Relaxed structures: Zn0.125Cd0.875Se/Cd0.375Mg0.625S0.125Se0.875 on Zn0.25Cd0.75Se(001)

Each layer is strained to the substrate's lattice, and an alloy is one quasirandom cell.

Bulk Cd0.375Mg0.625S0.125Se0.875, strained in its (001) plane (6 Cd, 10 Mg, 2 S and 14 Se atoms), relaxed in r2SCAN+rVV10:
32
Lattice="8.4825 0 0 0 8.4825 0 0 0 11.8275" pbc="T T T"
Mg 4.324 4.268 0.821
Cd 8.435 4.27 0.844
Cd 4.297 8.452 0.808
Cd 8.421 8.451 0.833
Se 2.193 4.245 2.266
S 6.305 4.26 2.279
Se 2.124 8.476 2.327
S 6.353 8.477 2.337
Mg 6.35 2.143 3.588
Mg 6.338 6.357 3.619
Mg 2.146 2.138 3.734
Mg 2.145 6.343 3.736
Se 8.453 2.179 5.088
Se 8.454 6.293 5.075
Se 4.282 2.125 5.152
Se 4.271 6.364 5.152
Mg 4.242 0.002 6.606
Mg 4.244 4.246 6.61
Mg 8.476 4.242 6.615
Cd 8.47 8.472 6.583
Se 2.119 4.293 8.061
Se 6.36 4.298 8.058
Se 2.162 8.433 8.109
Se 6.308 8.424 8.11
Cd 2.136 2.135 9.605
Cd 6.35 2.134 9.57
Mg 2.122 6.348 9.613
Mg 6.337 6.343 9.601
Se 8.46 6.359 11.04
Se 8.467 2.122 11.137
Se 4.246 6.303 11.084
Se 4.261 2.173 11.18

A superlattice of the two layers (29 Cd, 15 Mg, 4 S, 44 Se and 4 Zn atoms), relaxed in r2SCAN:
96
Lattice="8.4825 0 0 0 8.4825 0 0 0 36.1579" pbc="T T T"
Cd 4.288 0.033 0.745
Zn 8.433 0.038 0.729
Cd 4.296 4.208 0.731
Cd 8.43 4.217 0.718
Se 2.005 0.014 2.117
Se 2.12 4.237 2.217
Se 6.473 0.12 2.264
Se 6.365 4.127 2.37
Cd 2.101 6.395 3.725
Cd 2.109 2.096 3.754
Zn 6.387 2.098 3.768
Cd 6.377 6.393 3.752
Se 4.353 2.108 5.199
Se 8.38 2.12 5.23
Se 0.008 6.361 5.328
Se 4.23 6.366 5.296
Cd 4.258 0.024 6.84
Cd 8.468 0.028 6.849
Cd 4.261 4.211 6.846
Cd 8.469 4.213 6.858
Se 2.121 0.009 8.406
Se 6.363 -0.001 8.436
Se 2.116 4.239 8.435
Se 6.371 4.241 8.466
Cd 2.091 2.107 10.007
Cd 6.395 2.103 10.025
Cd 2.088 6.383 10.02
Cd 6.391 6.38 10.033
Se 4.238 2.12 11.539
Se 0.008 2.008 11.648
Se 4.243 6.361 11.568
Se 8.476 6.481 11.678
Cd 4.257 0.016 13.126
Zn 8.473 0.023 13.122
Cd 4.264 4.224 13.12
Cd 8.473 4.23 13.104
Se 6.474 0.11 14.609
Se 2.013 8.482 14.552
Se 6.372 4.134 14.713
Se 2.125 4.248 14.653
Zn 6.388 2.096 16.102
Cd 6.381 6.395 16.106
Cd 2.12 2.094 16.177
Cd 2.114 6.394 16.184
Se 4.392 2.141 17.579
Se 8.353 2.109 17.596
Se 4.277 6.331 17.711
Se 8.459 6.369 17.729
Mg 4.35 4.201 19.148
Cd 4.331 0.035 19.197
Cd 8.398 0.039 19.249
Cd 8.405 4.198 19.23
Se 2.207 4.204 20.6
Se 2.136 0.027 20.697
S 6.283 4.22 20.68
S 6.349 0.013 20.775
Mg 6.337 2.139 22.039
Mg 6.337 6.337 21.992
Mg 2.142 2.145 22.129
Mg 2.143 6.33 22.052
Se 8.469 6.288 23.441
Se 8.461 2.179 23.505
Se 4.254 6.357 23.511
Se 4.262 2.127 23.573
Mg 4.244 4.262 25.002
Mg 8.48 4.256 25.013
Mg 4.242 8.464 24.988
Cd 8.481 8.454 24.99
Se 2.124 4.305 26.464
Se 6.357 4.309 26.455
Se 2.18 8.424 26.522
Se 6.301 8.424 26.514
Cd 2.148 2.142 28.01
Cd 6.329 2.144 27.982
Mg 2.147 6.342 28.036
Mg 6.336 6.345 28.014
Se 8.469 6.352 29.433
Se 8.466 2.129 29.536
Se 4.256 6.276 29.524
Se 4.254 2.197 29.628
Cd 8.43 8.447 31.047
Mg 4.303 4.272 31.147
Cd 8.432 4.275 31.077
Cd 4.29 8.447 31.051
Se 2.142 4.27 32.582
S 6.331 4.262 32.564
Se 2.112 8.455 32.568
S 6.366 8.463 32.554
Mg 6.38 2.107 33.822
Mg 6.377 6.378 33.877
Mg 2.09 2.11 33.972
Mg 2.087 6.376 34.058
Se 4.278 2.118 35.281
Se 8.433 2.015 35.389
Se 4.288 6.365 35.361
Se 8.414 6.477 35.465
